Relaxed structures: Fm-3m Cu(100) on R-3 La4Ti3O12(10-14)

10 cells of Cu(100) on 1 of La4Ti3O12(10-14), with [01-3] along [1-210]; the film is strained by −1.7% and −4.3% in the plane and +3.7% along its normal. The learned potential PET-MAD placed the film on the substrate, for up to three pairs of terminations. DFT then relaxed up to 6 Å on each side of the interface, with the rest of the substrate held and the rest of the film rigid, and the same atoms of each slab alone.

The interface (Cu70La20O60Ti15), relaxed in r2SCAN+rVV10:
165
Lattice="5.5496 0 0 0 10.8004 0 0 0 46.08" pbc="T T F"
O 5.124 5.248 6.848
La 5.199 3.057 7.343
O 4.414 0.734 7.876
Ti 5.392 6.598 8.034
O 5.278 8.518 7.995
O 1.58 10.659 8.169
La 2.609 8.466 8.7
O 1.194 3.181 8.874
O 1.391 6.423 8.904
Ti 5.471 10.429 8.874
O 4.096 3.354 9.291
O 4.173 6.457 9.34
La 2.748 1.23 9.726
O 3.855 9.797 10.108
O 0.038 1.12 10.175
Ti 0.077 3.112 10.45
O 1.105 9.56 10.557
La 2.774 5.04 10.683
O 0.352 4.849 11.082
O 2.547 7.534 11.068
La 0.008 7.34 11.27
O 1.744 2.701 11.457
Ti 2.744 9.196 11.798
O 4.412 2.777 11.96
O 2.99 0.451 12.258
La 5.545 0.202 12.395
O 4.377 8.87 12.719
O 4.01 6.045 12.766
Ti 2.775 2.246 12.998
O 1.539 9.247 13.23
O 1.173 6.421 13.277
O 2.454 4.064 13.646
La 0 4.16 13.578
O 1.229 1.687 14.059
Ti 2.775 6.063 14.165
O 4.001 2.016 14.506
La 0 7.913 14.791
O 5.183 10.452 14.865
O 3.141 7.691 15
La 2.775 10.23 15.073
O 4.324 5.327 15.359
Ti 0 1.28 15.7
O 1.546 5.656 15.806
O 0.32 3.279 16.219
La 2.775 3.184 16.287
O 1.602 0.922 16.588
O 1.236 8.897 16.635
Ti 0 5.097 16.867
O 4.314 1.298 17.099
O 3.948 9.273 17.146
La 2.775 7.011 17.447
O 5.229 6.916 17.514
O 4.004 4.538 17.928
Ti 0 8.914 18.034
O 1.226 4.868 18.375
O 2.409 2.503 18.734
La 2.775 10.764 18.66
La 0 2.282 18.942
O 0.366 10.543 18.869
O 1.549 8.179 19.228
Ti 2.775 4.132 19.569
O 4.321 8.508 19.674
O 3.095 6.13 20.088
La 0 6.035 20.156
O 4.01 0.948 20.504
O 4.377 3.773 20.456
Ti 2.775 7.949 20.736
O 1.559 4.174 20.981
O 1.176 1.287 21.068
La 5.532 9.912 21.358
O 2.502 9.755 21.491
O 1.206 7.394 21.775
Ti 2.792 0.989 21.942
O 3.981 7.681 22.17
La 0.004 2.849 22.482
O 5.196 5.309 22.619
O 3.059 2.627 22.703
La 2.791 5.146 23.17
Ti 5.498 7.015 23.235
O 4.389 0.455 23.27
O 1.657 0.477 23.669
O 0.159 9.011 23.758
La 2.788 8.965 23.994
O 1.435 6.792 24.395
O 1.359 3.668 24.5
O 4.173 6.925 24.613
O 4.145 3.78 24.821
Ti 0.079 10.655 24.847
La 2.924 1.731 25.159
O 0.085 1.66 25.75
Ti 0.083 3.64 25.775
O 4.088 10.143 25.763
O 1.265 9.736 26.011
La 0.108 7.581 26.172
O 0.266 5.178 26.804
Cu 0.042 1.953 28.049
Cu 4.353 10.593 27.985
Cu 1.303 9.828 28.067
Cu 2.363 1.197 28.306
Cu 3.505 3.255 28.299
Cu 1.253 4.179 28.277
Cu 4.556 5.454 28.36
Cu 2.298 6.397 28.489
Cu 3.397 8.462 28.453
Cu 0.155 7.625 28.78
Cu 0.667 0.523 30.019
Cu 4.047 1.541 30.056
Cu 1.779 2.672 30.124
Cu 5.138 3.691 30.116
Cu 2.834 10.274 30.07
Cu 2.928 4.781 30.177
Cu 5.035 9.3 30.184
Cu 0.697 5.832 30.268
Cu 3.99 6.951 30.282
Cu 1.805 8.12 30.289
Cu 4.532 0.008 32.018
Cu 2.331 1.056 31.968
Cu 0.13 2.103 31.99
Cu 3.478 3.162 31.989
Cu 1.254 4.244 32.033
Cu 4.569 5.326 32.042
Cu 0.106 7.549 32.028
Cu 3.439 8.649 32.033
Cu 1.199 9.739 32.017
Cu 2.338 6.437 32.059
Cu 0.672 0.507 33.872
Cu 4.002 1.587 33.872
Cu 1.782 2.667 33.872
Cu 5.112 3.747 33.872
Cu 2.892 4.827 33.872
Cu 0.672 5.907 33.872
Cu 4.002 6.987 33.872
Cu 1.782 8.067 33.872
Cu 5.112 9.147 33.872
Cu 2.892 10.227 33.872
Cu 2.338 1.047 35.696
Cu 0.118 2.127 35.696
Cu 3.448 3.207 35.696
Cu 1.228 4.287 35.696
Cu 4.558 5.367 35.696
Cu 2.338 6.447 35.696
Cu 0.118 7.527 35.696
Cu 3.448 8.607 35.696
Cu 1.228 9.688 35.696
Cu 4.558 10.768 35.696
Cu 0.67 0.505 37.533
Cu 4 1.585 37.533
Cu 1.78 2.665 37.533
Cu 5.11 3.745 37.533
Cu 2.89 4.825 37.533
Cu 0.67 5.905 37.533
Cu 4 6.985 37.533
Cu 1.78 8.065 37.533
Cu 5.11 9.145 37.533
Cu 2.89 10.226 37.533
Cu 2.336 1.044 39.323
Cu 0.116 2.124 39.323
Cu 3.446 3.204 39.323
Cu 1.226 4.284 39.323
Cu 4.556 5.364 39.323
Cu 2.336 6.444 39.323
Cu 0.116 7.524 39.323
Cu 3.446 8.605 39.323
Cu 1.226 9.685 39.323
Cu 4.556 10.765 39.323

The strained slab of Fm-3m Cu(100) alone (Cu70), relaxed in r2SCAN+rVV10:
70
Lattice="5.5496 0 0 0 10.8004 0 0 0 24" pbc="T T F"
Cu 2.328 1.041 6.497
Cu 0.108 2.12 6.497
Cu 3.438 3.201 6.498
Cu 1.217 4.28 6.498
Cu 4.547 5.361 6.497
Cu 2.326 6.441 6.497
Cu 0.106 7.522 6.497
Cu 3.437 8.601 6.497
Cu 1.217 9.681 6.497
Cu 4.547 10.761 6.498
Cu 0.662 0.5 8.303
Cu 3.992 1.581 8.303
Cu 1.772 2.661 8.303
Cu 5.102 3.741 8.303
Cu 2.882 4.821 8.303
Cu 0.662 5.902 8.303
Cu 3.992 6.981 8.303
Cu 1.772 8.062 8.303
Cu 5.102 9.141 8.303
Cu 2.882 10.222 8.303
Cu 2.327 1.041 10.154
Cu 0.107 2.121 10.154
Cu 3.437 3.201 10.154
Cu 1.217 4.281 10.154
Cu 4.547 5.361 10.154
Cu 2.327 6.441 10.154
Cu 0.108 7.521 10.154
Cu 3.437 8.601 10.154
Cu 1.217 9.682 10.154
Cu 4.547 10.761 10.154
Cu 0.663 0.501 12.002
Cu 3.993 1.581 12.002
Cu 1.773 2.662 12.002
Cu 5.103 3.741 12.002
Cu 2.883 4.822 12.002
Cu 0.663 5.902 12.002
Cu 3.993 6.982 12.002
Cu 1.773 8.062 12.002
Cu 5.103 9.142 12.002
Cu 2.883 10.222 12.002
Cu 2.328 1.042 13.826
Cu 0.109 2.122 13.826
Cu 3.438 3.202 13.826
Cu 1.218 4.282 13.826
Cu 4.548 5.362 13.826
Cu 2.328 6.442 13.826
Cu 0.109 7.522 13.826
Cu 3.438 8.602 13.826
Cu 1.218 9.682 13.826
Cu 4.548 10.762 13.826
Cu 0.661 0.5 15.663
Cu 3.991 1.58 15.663
Cu 1.771 2.66 15.663
Cu 5.101 3.74 15.663
Cu 2.881 4.82 15.663
Cu 0.661 5.9 15.663
Cu 3.991 6.98 15.663
Cu 1.771 8.06 15.663
Cu 5.101 9.14 15.663
Cu 2.881 10.22 15.663
Cu 2.327 1.039 17.453
Cu 0.107 2.119 17.453
Cu 3.437 3.199 17.453
Cu 1.217 4.279 17.453
Cu 4.546 5.359 17.453
Cu 2.327 6.439 17.453
Cu 0.107 7.519 17.453
Cu 3.437 8.599 17.453
Cu 1.217 9.679 17.453
Cu 4.546 10.759 17.453

The interface (Cu70La20O60Ti15), relaxed in r2SCAN+rVV10:
165
Lattice="5.5496 0 0 0 10.8004 0 0 0 46.08" pbc="T T F"
O 0.248 5.388 6.633
O 3.499 6.895 6.913
La 2.281 4.884 7.303
Ti 5.168 6.651 7.786
O 5.436 8.558 8.184
O 1.618 10.687 8.201
La 2.636 8.349 8.519
O 1.369 6.355 8.797
O 1.364 3.321 8.861
Ti 0.116 10.243 9.127
O 3.977 3.528 9.207
O 4.219 6.295 9.328
La 2.8 1.381 9.696
O 5.262 1.197 9.772
O 3.785 9.83 10.001
Ti 0.018 3.215 10.062
O 1.006 9.719 10.604
La 2.8 4.988 10.842
O 2.484 7.594 10.947
O 0.377 4.798 11.054
La 0.034 7.266 11.102
O 1.51 2.439 11.423
Ti 2.813 9.216 11.738
O 4.236 2.857 11.805
O 3.073 0.432 12.246
La 5.547 0.335 12.355
O 4.377 8.87 12.62
O 4.01 6.045 12.667
Ti 2.775 2.246 12.899
O 1.539 9.247 13.13
O 1.173 6.421 13.178
O 2.454 4.064 13.546
La 0 4.16 13.478
O 1.229 1.687 13.96
Ti 2.775 6.063 14.066
O 4.001 2.016 14.407
La 0 7.913 14.692
O 5.183 10.452 14.766
O 3.141 7.691 14.9
La 2.775 10.23 14.974
O 4.324 5.327 15.26
Ti 0 1.28 15.6
O 1.546 5.656 15.706
O 0.32 3.279 16.12
La 2.775 3.184 16.188
O 1.602 0.922 16.488
O 1.236 8.897 16.536
Ti 0 5.097 16.767
O 4.314 1.298 16.999
O 3.948 9.273 17.047
La 2.775 7.011 17.347
O 5.229 6.916 17.415
O 4.004 4.538 17.829
Ti 0 8.914 17.934
O 1.226 4.868 18.275
O 2.409 2.503 18.634
La 2.775 10.764 18.561
La 0 2.282 18.843
O 0.366 10.543 18.769
O 1.549 8.179 19.128
Ti 2.775 4.132 19.469
O 4.321 8.508 19.575
O 3.095 6.13 19.989
La 0 6.035 20.057
O 4.01 0.948 20.405
O 4.377 3.773 20.357
Ti 2.775 7.949 20.636
O 1.55 4.16 20.872
O 1.183 1.338 21.003
La 0.023 9.834 21.172
O 2.483 9.757 21.301
O 1.29 7.317 21.691
Ti 2.788 0.999 21.839
O 4.029 7.698 22.101
La 0.027 2.869 22.518
La 2.787 5.212 22.638
O 5.179 5.348 22.574
O 3.148 2.622 22.688
O 4.484 0.33 22.866
Ti 5.532 7.035 23.437
O 1.788 0.413 23.59
O 0.321 9.014 23.679
La 2.777 8.915 23.826
O 1.619 6.735 24.264
O 1.402 3.966 24.403
Ti 5.422 10.782 24.387
O 4.23 7.001 24.672
O 5.45 1.784 24.951
O 4.044 3.99 25.121
La 2.893 1.844 25.2
O 3.976 10.329 25.348
Ti 0.244 3.692 25.787
La 2.846 5.719 26.052
O 0.441 5.196 26.82
O 1.507 2.746 26.894
Cu 0.271 2.207 28.408
Cu 1.431 0.04 28.514
Cu 2.586 3.334 28.473
Cu 4.742 4.468 28.511
Cu 2.526 8.717 28.502
Cu 4.728 9.83 28.463
Cu 3.636 1.145 28.55
Cu 1.396 5.569 28.616
Cu 0.282 7.718 28.556
Cu 3.634 6.634 28.712
Cu 5.314 0.652 30.317
Cu 1.958 1.722 30.338
Cu 4.205 2.805 30.292
Cu 3.062 4.931 30.344
Cu 3.079 10.368 30.347
Cu 0.855 3.862 30.352
Cu 5.3 6.045 30.421
Cu 1.949 7.144 30.409
Cu 4.209 8.249 30.395
Cu 0.863 9.303 30.355
Cu 1.419 0.114 32.211
Cu 3.635 1.196 32.191
Cu 0.296 2.263 32.201
Cu 2.525 3.334 32.2
Cu 4.733 4.412 32.21
Cu 1.416 5.494 32.222
Cu 3.63 6.583 32.212
Cu 0.304 7.68 32.234
Cu 2.53 8.759 32.208
Cu 4.753 9.853 32.209
Cu 5.299 0.648 34.061
Cu 1.969 1.728 34.061
Cu 4.189 2.809 34.061
Cu 0.859 3.889 34.061
Cu 3.079 4.969 34.061
Cu 5.299 6.049 34.061
Cu 1.969 7.129 34.061
Cu 4.189 8.209 34.061
Cu 0.859 9.289 34.061
Cu 3.079 10.369 34.061
Cu 1.415 0.108 35.886
Cu 3.635 1.188 35.886
Cu 0.305 2.268 35.886
Cu 2.525 3.348 35.886
Cu 4.744 4.428 35.886
Cu 1.415 5.508 35.886
Cu 3.635 6.588 35.886
Cu 0.305 7.668 35.886
Cu 2.525 8.748 35.886
Cu 4.744 9.828 35.886
Cu 5.297 0.65 37.722
Cu 1.967 1.73 37.722
Cu 4.187 2.81 37.722
Cu 0.857 3.89 37.722
Cu 3.077 4.97 37.722
Cu 5.297 6.05 37.722
Cu 1.967 7.13 37.722
Cu 4.187 8.21 37.722
Cu 0.857 9.29 37.722
Cu 3.077 10.371 37.722
Cu 1.413 0.111 39.513
Cu 3.633 1.191 39.513
Cu 0.303 2.271 39.513
Cu 2.523 3.351 39.513
Cu 4.743 4.431 39.513
Cu 1.413 5.511 39.513
Cu 3.633 6.591 39.513
Cu 0.303 7.671 39.513
Cu 2.523 8.751 39.513
Cu 4.743 9.831 39.513
